Relaxed surfaces of Ti3Os2Cd2 (I4/mmm)

Miller indices refer to the conventional cell with roughly a = 3.1 Å, c = 24.5 Å. A slab's termination, or an adsorbate's site, needn't be the most stable one. Unless it was free, the lattice is the bulk crystal's, which may come from another functional.

A (001) slab (2 Cd, 2 Os and 3 Ti atoms), relaxed in r2SCAN:
7
Lattice="3.0571 0 0 0 3.0571 0 0 0 25.0924" pbc="T T F"
Cd 0 0 7.427
Ti 1.529 1.529 9.454
Os 0 0 10.984
Ti 1.529 1.529 12.546
Os 0 0 14.108
Ti 1.529 1.529 15.639
Cd 0 0 17.665
